Relaxed structures from a DFT study of the gas-phase ligand exchange Cu(acac)2 + Zn(C2H5)2 → Cu(C2H5)(acac) + Zn(C2H5)(acac); acac: acetylacetonate

They can include metastable forms and fragments. Learned potentials proposed many of the starting structures.

A free molecule (7 C, 1 Cu, 12 H and 2 O atoms, doublet), relaxed in ωB97X-D3(BJ):
22
pbc="F F F"
Cu 0.44 -1.435 0.007
C -0.649 -3.021 0.051
H -0.011 -3.813 -0.387
H -0.803 -3.254 1.119
C -1.971 -2.872 -0.689
H -2.565 -2.045 -0.269
H -2.585 -3.789 -0.628
H -1.818 -2.656 -1.759
C 3.218 1.708 -0.145
H 3.67 1.458 -1.117
H 3.901 1.341 0.636
H 3.115 2.798 -0.058
C 1.897 0.987 -0.019
O 1.962 -0.283 -0.114
C 0.722 1.729 0.189
H 0.821 2.813 0.25
C -0.576 1.192 0.323
C -1.738 2.134 0.542
H -1.431 3.188 0.57
H -2.473 1.987 -0.265
H -2.236 1.871 1.487
O -0.89 -0.039 0.278

A free molecule (7 C, 12 H, 2 O and 1 Zn atoms, singlet), relaxed in ωB97X-D3(BJ):
22
pbc="F F F"
Zn 0.092 -1.229 0.212
C 0.649 -3.105 0.263
H -0.174 -3.723 -0.138
H 0.75 -3.411 1.32
C 1.95 -3.401 -0.498
H 1.868 -3.137 -1.566
H 2.23 -4.469 -0.449
H 2.8 -2.826 -0.096
C -2.784 1.612 1.525
H -2.91 2.69 1.362
H -2.694 1.41 2.604
H -3.678 1.078 1.169
C -1.57 1.054 0.822
O -1.379 -0.197 0.982
C -0.755 1.914 0.064
H -1.039 2.965 0.016
C 0.401 1.52 -0.637
C 1.183 2.551 -1.416
H 0.747 3.556 -1.346
H 1.227 2.241 -2.471
H 2.217 2.571 -1.04
O 0.869 0.336 -0.683

The products' complex (14 C, 1 Cu, 24 H, 4 O and 1 Zn atoms, doublet), relaxed in ωB97X-D3(BJ):
44
pbc="F F F"
Cu 1.071 -0.577 0.169
C -0.137 2.061 -4.096
H -0.106 1.53 -5.057
H -0.849 2.898 -4.149
H 0.857 2.488 -3.891
C -0.511 1.159 -2.943
O -0.723 1.725 -1.839
C -0.577 -0.25 -3.168
H -0.479 -0.601 -4.195
C -0.659 -1.204 -2.162
C -0.656 -2.67 -2.494
H -1.583 -3.121 -2.106
H 0.184 -3.152 -1.973
H -0.579 -2.859 -3.573
O -0.724 -0.923 -0.896
C -0.898 2.551 2.438
H -1.902 2.105 2.497
H -0.913 3.279 1.612
H -0.674 3.073 3.377
C 0.107 1.475 2.127
O -0.095 0.823 1.031
C 1.169 1.225 2.985
H 1.24 1.832 3.887
C 2.164 0.223 2.786
C 3.232 0.049 3.842
H 3.137 0.765 4.669
H 3.172 -0.977 4.238
H 4.22 0.158 3.37
O 2.242 -0.548 1.797
Zn -1.671 0.812 -0.294
C 2.375 -1.534 -0.939
H 2.022 -1.556 -1.984
H 3.276 -0.899 -0.891
C 2.651 -2.925 -0.384
H 1.752 -3.566 -0.399
H 3.434 -3.458 -0.956
H 2.992 -2.87 0.662
C -3.548 1.022 0.281
H -4.215 0.855 -0.584
H -3.727 2.07 0.584
C -3.943 0.074 1.423
H -4.993 0.202 1.746
H -3.315 0.22 2.319
H -3.823 -0.984 1.132

The reactants' complex (14 C, 1 Cu, 24 H, 4 O and 1 Zn atoms, doublet), relaxed in ωB97X-D3(BJ):
44
pbc="F F F"
Cu 0.648 0.764 0.474
C 2.002 0.675 4.461
H 3.075 0.802 4.251
H 1.607 1.663 4.746
H 1.87 -0.028 5.294
C 1.309 0.219 3.201
O 1.433 0.999 2.207
C 0.597 -1 3.203
H 0.566 -1.575 4.128
C -0.063 -1.514 2.085
C -0.804 -2.822 2.152
H -0.738 -3.293 3.141
H -0.396 -3.501 1.387
H -1.86 -2.64 1.896
O -0.097 -0.937 0.943
C -1.024 0.772 -3.397
H -2.078 0.706 -3.088
H -0.695 -0.247 -3.656
H -0.933 1.424 -4.276
C -0.204 1.256 -2.233
O -0.313 0.55 -1.171
C 0.605 2.39 -2.34
H 0.618 2.924 -3.29
C 1.401 2.888 -1.286
C 2.221 4.135 -1.501
H 1.91 4.895 -0.768
H 2.116 4.54 -2.516
H 3.279 3.904 -1.303
O 1.499 2.373 -0.129
Zn -1.334 -1.556 -0.959
C -3.14 -0.973 -0.376
H -3.713 -1.83 0.025
H -3.71 -0.656 -1.271
C -3.14 0.17 0.65
H -2.654 -0.127 1.596
H -2.585 1.049 0.279
H -4.155 0.52 0.913
C 0.05 -2.659 -1.86
H -0.245 -2.873 -2.905
H 0.072 -3.653 -1.373
C 1.464 -2.061 -1.841
H 1.515 -1.106 -2.394
H 2.226 -2.725 -2.29
H 1.799 -1.842 -0.812
